Relaxed structures from a DFT study of an O vacancy near the interface of Al2O3 on Al0.25Ga0.75N(0001)

They can include metastable forms and reference structures, such as a clean host or a free molecule. Learned potentials proposed many of the starting structures, and made any amorphous part.

A periodic cell (Al71Ga56H4N75O78, charge +2), relaxed in HSE06:
284
Lattice="11.4785 0 0 -0.4415 11.47 0 -0.3357 -0.4538 23.5157" pbc="T T T"
N 5.62 3.181 0.048
N 6.944 8.573 0.034
N 3.556 0.908 0.052
N 2.565 4.005 0.131
N 11.028 4.807 0.077
N 0.396 1.707 0.212
N 8.783 2.389 0.175
N 4.713 6.317 0.193
N 3.961 9.357 0.248
N 0.878 10.195 0.206
N 6.576 0.164 0.294
N 1.769 7.116 0.263
N 9.147 10.917 0.253
Ga 9.644 6.045 0.631
Ga 7.402 3.711 0.685
Ga 6.562 6.743 0.686
Ga 8.731 9.076 0.741
Al 5.224 1.473 0.77
Ga 2.218 2.196 0.758
Ga 10.533 3.044 0.766
Ga 4.347 4.479 0.772
Ga 1.266 5.279 0.809
Ga 0.4 8.392 0.839
Al 5.696 9.833 0.833
Al 8.33 0.701 0.867
Al 3.509 7.6 0.861
Ga 2.649 10.677 0.866
Ga 10.949 11.395 0.853
N 9.635 6.054 2.629
N 6.55 6.805 2.649
N 8.265 0.683 2.74
N 5.204 1.407 2.688
N 2.178 2.182 2.72
N 10.54 2.996 2.706
N 7.429 3.747 2.658
N 4.34 4.503 2.72
N 3.418 7.582 2.735
N 8.755 9.083 2.686
N 5.693 9.89 2.711
N 1.265 5.325 2.752
N 0.401 8.326 2.758
N 2.593 10.69 2.784
N 10.954 11.398 2.772
Al 6.531 0.184 3.336
Ga 8.759 2.482 3.342
Ga 5.668 3.217 3.325
Ga 10.957 4.788 3.346
Ga 7.871 5.532 3.305
Ga 4.784 6.299 3.334
Ga 10.076 7.816 3.345
Al 3.472 0.959 3.376
Ga 0.382 1.725 3.377
Ga 2.569 3.997 3.354
Al 1.698 7.064 3.372
Ga 6.995 8.576 3.353
Ga 3.907 9.372 3.372
Ga 0.822 10.137 3.402
Ga 9.171 10.875 3.373
N 6.532 0.182 5.233
N 3.417 0.919 5.278
N 0.319 1.741 5.325
N 8.787 2.487 5.299
N 5.658 3.231 5.276
N 2.55 3.997 5.3
N 10.924 4.734 5.311
N 7.827 5.563 5.266
N 4.809 6.329 5.292
N 1.668 7.056 5.266
N 10.038 7.852 5.296
N 7.006 8.568 5.311
N 3.858 9.396 5.309
N 0.832 10.139 5.341
N 9.174 10.837 5.324
Ga 8.294 0.688 5.917
Ga 5.196 1.442 5.906
Al 10.504 2.983 5.938
Ga 7.428 3.756 5.907
Ga 4.329 4.523 5.892
Ga 1.219 5.272 5.941
Ga 9.607 6.046 5.914
Al 6.544 6.817 5.894
Ga 3.436 7.59 5.915
Ga 0.346 8.34 5.934
Al 8.739 9.091 5.924
Ga 5.652 9.871 5.913
Al 2.562 10.644 5.926
Ga 11.389 -0.069 5.956
Ga 2.105 2.214 5.957
N 4.263 4.509 7.836
N 6.532 6.818 7.788
N 8.744 9.108 7.823
N 2.565 10.617 7.826
N -0.067 -0.037 7.916
N 8.28 0.717 7.878
N 5.167 1.456 7.856
N 2.057 2.245 7.932
N 10.487 2.929 7.854
N 7.434 3.724 7.865
N 1.234 5.24 7.92
N 9.607 6.033 7.86
N 3.42 7.627 7.87
N 0.333 8.327 7.886
N 5.586 9.879 7.863
Ga 5.625 3.25 8.438
Ga 4.755 6.313 8.413
Ga 6.957 8.623 8.448
Ga 6.499 0.195 8.506
Ga 3.398 0.933 8.5
Al 0.319 1.711 8.526
Al 8.737 2.464 8.455
Al 2.557 3.994 8.482
Ga 10.891 4.741 8.511
Ga 7.836 5.541 8.481
Ga 1.661 7.059 8.508
Ga 10.044 7.808 8.517
Al 3.85 9.383 8.469
Ga 0.804 10.108 8.525
Ga 9.184 10.896 8.496
N 8.747 2.48 10.345
N 4.748 6.293 10.337
N 5.587 3.282 10.38
N 2.613 4.008 10.407
N 7.792 5.556 10.445
N 6.921 8.699 10.391
N 3.83 9.41 10.373
N 9.195 10.893 10.449
N 6.444 0.199 10.476
N 3.363 0.901 10.474
N 0.286 1.71 10.484
N 10.834 4.723 10.492
N 1.649 7.03 10.494
N 10.031 7.779 10.477
N 0.835 10.062 10.495
Ga 7.384 3.729 10.927
Ga 1.184 5.209 10.932
Ga 5.119 1.52 11.027
Ga 2.079 2.236 11.024
Al 10.426 2.95 11.03
Al 4.358 4.574 10.977
Ga 6.473 6.877 10.979
Ga 3.453 7.591 10.969
Ga 8.72 9.123 11.021
Al 5.568 9.9 10.999
Ga -0.073 -0.15 11.138
Ga 8.262 0.696 11.062
Ga 0.313 8.279 11.138
Al 2.538 10.613 11.106
Ga 9.502 6.041 11.225
H 8.294 0.725 12.604
O 4.659 4.748 12.745
O 5.272 9.839 12.742
O 7.325 3.417 12.778
O 1.006 4.99 12.791
O 3.73 7.406 12.792
O 6.519 7.35 12.764
O 4.761 2.021 12.861
O 10.386 2.978 12.868
O 9.001 8.986 12.871
O 2.572 10.818 12.91
O 1.9 2.402 12.975
O -0.247 10.799 12.96
O 8.969 6.191 13.102
O 0.159 7.939 13.072
Al 0.532 3.43 13.617
Al 5.678 3.408 13.627
Al 8.057 7.688 13.615
Al 5.178 8.221 13.686
Al 8.751 2.895 13.766
Al 3.797 5.942 13.813
Al 0.722 6.415 13.82
Al 4.133 10.69 13.839
Al 10.568 9.337 13.86
Al 3.354 2.15 13.974
Al 1.576 -0.245 14.182
O 8.678 1.327 14.637
O 5.517 0.35 14.82
O 4.093 3.576 14.83
O 2.246 6.151 14.758
O 11.017 5.711 14.854
Al 9.214 5.795 14.925
O 4.926 6.689 14.892
O 6.832 8.471 14.899
O 4.135 9.247 14.869
O 3.071 0.714 15.015
O 0.398 0.886 15.005
O 6.631 2.887 15.12
O 8.991 4.008 15.076
O 0.729 9.738 15.137
O 9.499 10.199 15.096
O 9.205 7.688 15.244
Al 10.128 0.452 15.255
Al 7.034 1.034 15.426
O 0.707 3.439 15.367
O 7.389 5.819 15.661
Al 8.068 9.415 15.846
Al 6.236 7.094 15.961
Al 7.454 4.088 16.23
O 7.333 10.958 16.317
Al 4.512 0.709 16.36
Al -0.263 4.746 16.38
Al 0.509 1.949 16.53
Al 2.174 6.282 16.546
Al 4.323 3.87 16.57
Al 3.928 8.96 16.558
O 10.315 1.19 16.814
O 2.38 8.053 16.761
Al 0.929 9.131 16.751
O 9.614 5.665 16.896
O 6.156 1.203 17.06
O 3.867 2.257 17.115
Al 9.463 7.444 17.149
O 5.887 4.393 17.276
O 3.23 5.095 17.297
O 0.634 5.971 17.312
O 5.195 7.849 17.253
O 10.781 8.681 17.323
O 3.905 10.594 17.294
O 7.926 8.441 17.405
O -0.265 3.339 17.528
O 8.432 3.618 17.707
Al 7.213 0.126 17.874
O 1.537 1.371 17.97
Al 9.575 2.307 17.953
O 1.435 9.782 18.41
O 8.462 1.009 18.649
Al 9.041 5.109 18.648
Al 3.343 2.233 18.793
Al 10.558 9.398 18.942
O 6.044 10.375 18.943
O 9.564 6.885 18.953
Al 4.972 7.525 18.997
Al 1.642 0.004 19.103
Al 5.859 4.501 19.077
O 2.143 3.55 19.206
Al 7.415 9.126 19.153
O 8.914 9.998 19.234
Al 4.199 10.515 19.179
Al 0.306 3.234 19.301
Al 2.917 5.184 19.261
O 4.62 5.852 19.329
Al -0.098 6.388 19.347
O 3.69 8.736 19.297
O -0.497 11.059 19.276
O 3.49 0.503 19.415
O 1.812 6.585 19.407
O 10.507 2.022 19.475
O 10.669 4.696 19.477
Al 9.85 0.356 19.557
O 4.838 3.112 19.568
Al 1.869 8.366 19.569
O 7.508 4.974 19.715
O 6.503 7.768 19.832
O -0.005 8.187 19.871
O 1.682 -0.084 21.082
O 0.594 3.372 21.196
O 2.986 5.025 21.193
O 4.074 10.569 21.201
O 9.267 0.497 21.273
O 6.924 2.561 21.322
O -0.428 6.168 21.324
O 1.924 8.807 21.346
O 7.528 9.42 21.26
O 3.473 2.221 21.463
Al 5.184 2.93 21.484
O 9.131 3.659 21.478
Al 7.465 4.403 21.482
O 5.659 4.71 21.456
O 4.677 7.618 21.535
Al 3.307 0.442 21.607
Al 6.416 8.169 21.65
O 10.364 9.476 21.61
Al 10.717 4.425 21.655
Al 10.389 7.688 21.722
Al 8.515 2.011 21.821
Al 2.244 3.525 21.77
Al 4.382 5.847 21.849
Al 3.585 8.999 21.909
Al 0.622 9.945 21.879
Al 8.817 10.348 21.939
H 0.068 1.26 22.708
H 6.227 -0.306 22.786
H 1.408 6.631 22.759
N 7.56 5.047 23.412
N 9.788 7.442 23.505

A periodic cell (Al71Ga56H4N75O78, charge +1, net moment 1 μB), relaxed in HSE06:
284
Lattice="11.4785 0 0 -0.4415 11.47 0 -0.3357 -0.4538 23.5157" pbc="T T T"
N 3.479 0.906 0.015
N 5.564 3.196 0.077
N 2.519 4.017 0.108
N 10.894 4.816 0.092
N 0.805 10.12 0.069
N 0.336 1.711 0.201
N 8.699 2.42 0.153
N 4.735 6.296 0.209
N 6.521 0.193 0.326
N 1.734 7.094 0.278
N 6.905 8.651 0.253
N 3.941 9.343 0.253
N 9.112 10.939 0.328
N 10.079 7.9 0.377
Al 5.145 1.462 0.741
Ga 2.168 2.195 0.722
Ga 10.46 3.024 0.758
Ga 7.286 3.57 0.788
Ga 4.302 4.479 0.783
Ga 1.212 5.27 0.787
Al 3.477 7.594 0.844
Ga 2.562 10.644 0.759
Ga 10.952 11.359 0.808
Al 8.276 0.71 0.887
Ga 9.687 6.099 0.86
Ga 6.446 6.909 0.865
Ga 0.389 8.399 0.875
Ga 8.67 9.123 0.922
Al 5.637 9.883 0.884
N 5.159 1.411 2.682
N 2.143 2.184 2.697
N 10.502 2.986 2.705
N 7.387 3.739 2.714
N 4.299 4.508 2.736
N 1.221 5.317 2.743
N 3.393 7.571 2.731
N 2.545 10.684 2.721
N 8.231 0.699 2.763
N 9.602 6.034 2.777
N 6.511 6.818 2.773
N 0.396 8.327 2.811
N 8.719 9.111 2.836
N 5.643 9.915 2.767
N 10.94 11.387 2.751
Al 3.429 0.944 3.344
Ga 5.603 3.205 3.347
Ga 2.529 3.988 3.348
Al 6.49 0.203 3.356
Ga 0.359 1.709 3.358
Ga 8.74 2.476 3.379
Ga 10.948 4.752 3.396
Ga 7.824 5.522 3.375
Ga 4.725 6.293 3.379
Al 1.675 7.056 3.381
Ga 10.07 7.844 3.405
Ga 6.948 8.62 3.432
Ga 3.853 9.382 3.36
Ga 0.805 10.138 3.409
Ga 9.161 10.91 3.407
N 6.517 0.192 5.249
N 3.398 0.908 5.256
N 0.306 1.734 5.31
N 8.778 2.487 5.321
N 5.637 3.226 5.288
N 2.535 3.987 5.295
N 10.921 4.717 5.342
N 7.807 5.555 5.313
N 4.788 6.325 5.32
N 1.662 7.042 5.275
N 10.032 7.849 5.343
N 3.832 9.396 5.304
N 0.82 10.14 5.348
N 6.983 8.576 5.369
N 9.168 10.852 5.352
Ga 8.28 0.688 5.939
Ga 5.168 1.437 5.911
Ga 2.09 2.202 5.949
Ga 7.409 3.744 5.927
Ga 4.309 4.516 5.901
Ga 9.602 6.037 5.932
Al 6.525 6.818 5.92
Ga 3.421 7.594 5.927
Ga 0.348 8.338 5.944
Al 8.732 9.099 5.944
Ga 5.623 9.881 5.925
Al 2.546 10.642 5.932
Ga 11.385 -0.069 5.971
Al 10.502 2.967 5.955
Ga 1.219 5.264 5.959
N 4.268 4.502 7.833
N 6.533 6.813 7.8
N 8.753 9.107 7.833
N 2.566 10.612 7.827
N -0.058 -0.045 7.922
N 8.285 0.712 7.889
N 5.159 1.45 7.855
N 2.057 2.233 7.919
N 10.499 2.912 7.858
N 7.436 3.708 7.87
N 1.251 5.232 7.926
N 9.618 6.018 7.865
N 3.432 7.628 7.871
N 0.349 8.321 7.887
N 5.584 9.883 7.865
Ga 5.625 3.24 8.44
Ga 4.757 6.304 8.418
Ga 6.961 8.625 8.444
Ga 6.501 0.197 8.507
Ga 3.393 0.926 8.51
Al 0.33 1.694 8.544
Al 8.75 2.456 8.46
Al 2.571 3.974 8.48
Ga 10.908 4.725 8.508
Ga 7.841 5.53 8.471
Ga 1.679 7.059 8.512
Ga 10.059 7.801 8.509
Al 3.856 9.384 8.473
Ga 0.808 10.101 8.54
Ga 9.196 10.893 8.509
N 8.781 2.476 10.337
N 4.771 6.279 10.333
N 5.605 3.27 10.37
N 2.655 3.979 10.386
N 7.813 5.54 10.413
N 6.941 8.699 10.375
N 3.857 9.415 10.365
N 6.468 0.206 10.465
N 3.367 0.891 10.473
N 0.306 1.681 10.489
N 10.88 4.702 10.474
N 1.697 7.03 10.479
N 10.065 7.764 10.451
N 0.851 10.045 10.501
N 9.216 10.888 10.453
Ga 7.407 3.719 10.908
Ga 1.24 5.2 10.887
Ga 5.126 1.509 11.014
Al 10.464 2.933 11.035
Al 4.386 4.561 10.98
Ga 6.506 6.867 10.958
Ga 3.498 7.599 10.971
Ga 8.75 9.109 11.002
Al 5.597 9.908 10.989
Ga 8.286 0.697 11.054
Ga 2.085 2.228 11.059
Ga 0.343 8.256 11.144
Al 2.555 10.6 11.104
Ga -0.056 -0.184 11.187
Ga 9.543 6.013 11.163
H 8.335 0.748 12.594
O 7.337 3.351 12.731
O 4.749 4.752 12.743
O 1.182 4.98 12.714
O 6.607 7.342 12.722
O 5.335 9.901 12.728
O 4.743 1.993 12.83
O 3.886 7.473 12.771
O 9.076 8.955 12.821
O 10.417 2.963 12.858
O 2.593 10.775 12.898
O 1.874 2.409 12.98
O 9.013 6.112 12.993
O 0.247 7.863 13.041
O -0.238 10.717 12.992
Al 8.166 7.641 13.549
Al 5.692 3.357 13.6
Al 8.762 2.816 13.72
Al 0.519 3.556 13.659
Al 5.331 8.288 13.69
Al 4.009 6.032 13.788
Al 0.856 6.363 13.774
Al 4.164 10.725 13.832
Al 10.584 9.175 13.943
Al 3.326 2.122 13.957
Al 1.149 11.129 14.185
O 8.712 1.263 14.631
O -0.345 5.332 14.575
O 2.426 6.159 14.647
O 6.979 8.553 14.749
O 5.561 0.377 14.815
O 4.133 3.497 14.805
Al 9.351 5.691 14.766
O 5.115 6.771 14.911
O 4.25 9.294 14.864
O 3.122 0.651 14.978
O 6.696 2.874 15.05
O 9.021 3.946 15.002
O 9.622 7.592 14.973
O 0.465 0.779 15.078
O 0.763 9.627 15.121
O 9.494 10.18 15.118
Al 10.19 0.43 15.26
Al 7.06 1.063 15.431
O 0.852 3.335 15.399
O 7.541 5.846 15.521
Al 8.02 9.532 15.832
Al 6.526 7.229 15.997
Al 7.507 4.115 16.114
Al 4.533 0.727 16.342
Al -0.089 4.727 16.308
Al 2.369 6.341 16.415
O 7.283 10.994 16.409
Al 4.305 3.828 16.528
Al 0.56 1.919 16.556
Al 4.046 9.013 16.552
O 2.53 8.087 16.743
O 10.334 1.266 16.786
O 9.775 5.677 16.768
Al 1.004 9.097 16.771
O 0.753 6.133 16.858
Al 9.668 7.468 16.877
O 6.158 1.315 17.035
O 8.009 8.161 16.967
O 3.805 2.237 17.106
O 5.896 4.386 17.113
O 5.325 7.932 17.224
O 3.257 5.081 17.288
O 10.818 8.772 17.298
O 3.962 10.642 17.303
O -0.197 3.414 17.56
O 8.505 3.675 17.6
Al 7.163 0.256 17.93
Al 9.609 2.361 17.94
O 1.521 1.334 18.021
Al 9.111 5.233 18.445
O 1.571 9.796 18.367
O 8.484 1.088 18.647
Al 3.208 2.203 18.765
O 9.732 7.071 18.823
Al 5.824 4.527 18.879
Al 5.082 7.577 18.947
Al 10.283 9.216 18.961
Al 1.52 -0.101 19.112
O 5.908 10.673 19.096
O 2.094 3.58 19.248
Al 2.92 5.21 19.244
Al 4.085 10.555 19.215
O -0.638 10.927 19.178
Al 0.258 3.355 19.345
O 4.654 5.903 19.284
O 3.746 8.712 19.285
O 8.686 10.002 19.255
O 7.468 5.117 19.353
O 1.673 6.545 19.366
O 3.397 0.519 19.476
O 10.536 2.058 19.487
O 4.777 3.198 19.485
O 10.591 4.82 19.528
Al 1.939 8.353 19.529
Al 9.833 0.382 19.575
Al -0.201 6.573 19.702
O 6.513 7.97 19.819
Al 7.106 9.57 19.754
O 0.106 8.424 19.946
O 1.577 -0.354 21.022
Al 7.578 5.039 21.125
O 6.658 1.926 21.221
O 0.517 3.539 21.231
O 3.084 5.026 21.177
O 3.974 10.524 21.194
O 9.261 0.516 21.302
Al 5.206 2.847 21.333
O 3.414 2.207 21.433
O 2.035 8.577 21.35
Al 3.18 0.372 21.537
O 8.84 3.759 21.457
O 5.846 4.622 21.471
O 10.841 6.295 21.468
O 7.226 9.63 21.525
O 4.823 7.543 21.619
Al 0.456 9.504 21.629
Al 2.229 3.559 21.726
Al 10.532 4.487 21.658
O 10.021 9.164 21.655
Al 8.275 2.014 21.756
Al 4.519 5.792 21.842
Al 6.646 7.92 21.8
N 7.954 6.624 21.857
Al 3.667 8.91 21.891
Al 9.584 7.402 22.049
Al 8.741 10.364 22.019
H -0.006 1.232 22.697
H 6.208 -0.29 22.817
H 1.353 6.678 22.775

A periodic cell (Al71Ga56H4N75O78, charge +1, net moment 1 μB), relaxed in HSE06:
284
Lattice="11.4785 0 0 -0.4415 11.47 0 -0.3357 -0.4538 23.5157" pbc="T T T"
N 3.481 0.884 0.017
N 5.57 3.157 0.026
N 2.528 4 0.126
N 10.973 4.799 0.128
N 0.795 10.092 0.066
N 0.357 1.679 0.201
N 8.742 2.372 0.169
N 4.69 6.298 0.205
N 6.924 8.57 0.16
N 6.533 0.153 0.318
N 1.731 7.086 0.279
N 10.016 7.837 0.287
N 3.938 9.337 0.258
N 9.105 10.911 0.322
Al 5.16 1.442 0.737
Ga 2.18 2.18 0.735
Ga 7.347 3.685 0.681
Ga 6.532 6.726 0.732
Ga 10.498 3.008 0.771
Ga 4.314 4.461 0.767
Ga 1.234 5.261 0.827
Ga 9.569 5.985 0.764
Ga 0.349 8.351 0.846
Ga 2.554 10.627 0.774
Ga 10.951 11.338 0.812
Al 8.283 0.7 0.898
Al 3.476 7.583 0.86
Ga 8.665 9.087 0.893
Al 5.652 9.827 0.87
N 5.167 1.385 2.671
N 2.149 2.166 2.703
N 10.514 2.967 2.71
N 7.395 3.721 2.664
N 4.314 4.483 2.718
N 9.599 6.007 2.724
N 6.525 6.783 2.691
N 3.392 7.559 2.739
N 5.658 9.878 2.744
N 2.544 10.665 2.727
N 10.94 11.368 2.749
N 8.235 0.674 2.765
N 1.239 5.302 2.767
N 0.381 8.301 2.781
N 8.718 9.082 2.801
Al 6.497 0.173 3.345
Al 3.436 0.927 3.345
Ga 5.635 3.187 3.319
Ga 7.829 5.497 3.348
Ga 4.753 6.278 3.342
Ga 0.362 1.692 3.363
Ga 8.733 2.47 3.353
Ga 2.547 3.972 3.352
Ga 10.942 4.749 3.377
Al 1.676 7.044 3.381
Ga 10.059 7.795 3.375
Ga 6.95 8.561 3.397
Ga 3.861 9.363 3.356
Ga 0.799 10.11 3.4
Ga 9.158 10.88 3.398
N 6.518 0.172 5.24
N 3.402 0.894 5.256
N 0.31 1.718 5.314
N 8.779 2.472 5.307
N 5.644 3.209 5.271
N 2.543 3.973 5.298
N 10.922 4.705 5.332
N 7.808 5.538 5.297
N 4.795 6.31 5.297
N 1.661 7.034 5.274
N 10.031 7.83 5.322
N 6.986 8.552 5.344
N 3.838 9.383 5.299
N 0.821 10.122 5.341
N 9.169 10.832 5.344
Ga 8.283 0.675 5.925
Ga 5.174 1.424 5.902
Ga 2.095 2.189 5.949
Al 10.501 2.956 5.945
Ga 7.413 3.729 5.916
Ga 4.32 4.503 5.89
Ga 1.22 5.251 5.949
Ga 9.6 6.021 5.921
Al 6.529 6.799 5.908
Ga 3.428 7.577 5.914
Ga 0.343 8.323 5.938
Al 8.731 9.078 5.929
Ga 5.631 9.861 5.914
Al 2.548 10.627 5.926
Ga 11.386 -0.086 5.965
N 4.271 4.493 7.829
N 6.534 6.802 7.793
N 8.752 9.095 7.823
N 2.567 10.604 7.825
N -0.057 -0.054 7.919
N 8.285 0.703 7.881
N 5.161 1.443 7.851
N 2.059 2.225 7.924
N 10.498 2.903 7.854
N 7.438 3.698 7.866
N 1.25 5.223 7.923
N 9.616 6.009 7.86
N 3.433 7.618 7.866
N 0.347 8.312 7.885
N 5.587 9.872 7.859
Ga 5.628 3.233 8.44
Ga 4.759 6.296 8.414
Ga 6.962 8.613 8.438
Ga 6.502 0.189 8.501
Ga 3.397 0.919 8.51
Al 0.329 1.688 8.541
Al 8.749 2.447 8.459
Al 2.573 3.969 8.479
Ga 10.907 4.716 8.503
Ga 7.841 5.52 8.468
Ga 1.68 7.05 8.506
Ga 10.057 7.79 8.504
Al 3.857 9.375 8.468
Ga 0.81 10.092 8.536
Ga 9.194 10.883 8.498
N 8.777 2.47 10.343
N 4.77 6.278 10.334
N 5.606 3.27 10.377
N 2.653 3.981 10.391
N 7.811 5.535 10.417
N 6.941 8.695 10.373
N 3.855 9.412 10.366
N 9.217 10.882 10.445
N 6.463 0.204 10.463
N 3.37 0.891 10.48
N 0.304 1.683 10.494
N 10.875 4.698 10.474
N 1.694 7.026 10.482
N 10.062 7.758 10.452
N 0.852 10.043 10.502
Ga 7.406 3.715 10.92
Ga 1.233 5.198 10.892
Ga 5.126 1.513 11.026
Al 10.458 2.933 11.04
Al 4.386 4.562 10.986
Ga 6.504 6.864 10.96
Ga 3.497 7.596 10.972
Ga 8.749 9.107 10.997
Al 5.596 9.905 10.985
Ga 8.283 0.686 11.056
Ga 2.087 2.229 11.06
Ga 0.341 8.254 11.141
Al 2.556 10.601 11.111
Ga -0.057 -0.183 11.178
Ga 9.538 6.009 11.169
H 8.323 0.715 12.596
O 1.14 4.986 12.725
O 6.604 7.343 12.727
O 5.339 9.9 12.727
O 4.747 2.026 12.847
O 7.342 3.371 12.758
O 4.741 4.765 12.752
O 3.882 7.477 12.777
O 9.075 8.961 12.822
O 10.409 2.979 12.871
O 2.599 10.791 12.911
O 1.883 2.422 12.989
O 9.005 6.111 13.008
O 0.233 7.879 13.049
O -0.233 10.735 12.989
Al 5.697 3.39 13.626
Al 8.164 7.648 13.553
Al 0.523 3.544 13.659
Al 5.327 8.289 13.691
Al 8.767 2.857 13.751
Al 3.993 6.037 13.8
Al 0.829 6.372 13.782
Al 4.175 10.727 13.828
Al 10.586 9.208 13.929
Al 3.335 2.161 13.98
Al 1.146 11.161 14.191
O 8.695 1.287 14.627
O -0.372 5.387 14.621
O 2.404 6.17 14.648
O 5.549 0.399 14.812
O 4.152 3.537 14.842
Al 9.327 5.708 14.793
O 6.969 8.554 14.757
O 5.098 6.778 14.929
O 4.257 9.304 14.871
O 3.103 0.695 15
O 9.567 7.599 15
O 0.44 0.803 15.071
O 6.687 2.919 15.099
O 9.028 3.956 15.067
O 0.755 9.655 15.127
O 9.492 10.193 15.113
Al 10.168 0.446 15.261
Al 7.049 1.089 15.427
O 0.83 3.357 15.399
O 7.521 5.85 15.556
Al 8.021 9.533 15.824
Al 6.508 7.239 16.01
Al 7.507 4.141 16.196
Al 4.52 0.749 16.343
Al -0.126 4.744 16.332
Al 2.356 6.34 16.416
O 7.288 11.003 16.391
Al 0.543 1.934 16.551
Al 4.363 3.863 16.58
Al 4.038 9.019 16.556
O 2.522 8.092 16.737
O 10.305 1.273 16.791
O 9.746 5.691 16.85
Al 0.996 9.1 16.767
O 0.755 6.117 16.906
Al 9.625 7.466 16.905
O 6.159 1.317 17.035
O 7.981 8.19 16.999
O 3.835 2.267 17.128
O 5.934 4.417 17.257
O 3.28 5.114 17.289
O 5.325 7.95 17.253
O 10.817 8.742 17.305
O 3.956 10.655 17.297
O -0.22 3.405 17.552
O 8.481 3.715 17.705
Al 7.175 0.259 17.907
O 1.521 1.341 17.998
Al 9.607 2.388 17.953
O 1.57 9.806 18.361
Al 9.092 5.241 18.593
O 8.472 1.099 18.658
Al 3.238 2.227 18.782
O 9.688 7.106 18.898
Al 5.072 7.58 18.972
Al 10.294 9.214 18.961
Al 1.525 -0.079 19.091
Al 5.858 4.538 19.064
O 5.912 10.672 19.076
O 2.105 3.597 19.202
Al 2.899 5.234 19.226
O 8.696 10.01 19.22
Al 4.079 10.572 19.194
O -0.627 10.925 19.157
Al 0.274 3.36 19.332
O 4.633 5.92 19.308
O 3.752 8.739 19.28
O 1.681 6.583 19.36
Al 9.85 0.383 19.537
O 3.396 0.529 19.469
O 10.556 2.051 19.477
O 10.668 4.851 19.496
Al 1.94 8.378 19.523
O 4.796 3.152 19.551
O 7.521 5.058 19.691
Al -0.186 6.582 19.674
Al 7.125 9.569 19.699
O 6.539 7.95 19.87
O 0.108 8.43 19.953
O 1.571 -0.319 21.014
O 0.555 3.523 21.214
O 2.983 5.069 21.172
O 3.988 10.563 21.198
O 9.272 0.508 21.271
O 6.899 2.578 21.295
O 2.033 8.622 21.34
O 3.389 2.213 21.444
Al 5.14 2.921 21.441
O 5.646 4.713 21.435
O 10.78 6.31 21.449
O 9.104 3.674 21.478
Al 7.448 4.446 21.466
O 7.187 9.726 21.477
Al 3.165 0.387 21.551
O 4.779 7.601 21.593
O 10.046 9.261 21.618
Al 0.475 9.553 21.632
Al 10.644 4.491 21.735
Al 8.479 2.023 21.815
Al 2.225 3.569 21.761
Al 6.552 8.067 21.772
Al 4.389 5.862 21.856
Al 3.639 8.965 21.912
Al 9.646 7.535 21.985
Al 8.726 10.39 22.023
H 0.029 1.208 22.698
H 6.219 -0.356 22.812
H 1.373 6.649 22.776
N 7.515 5.014 23.456
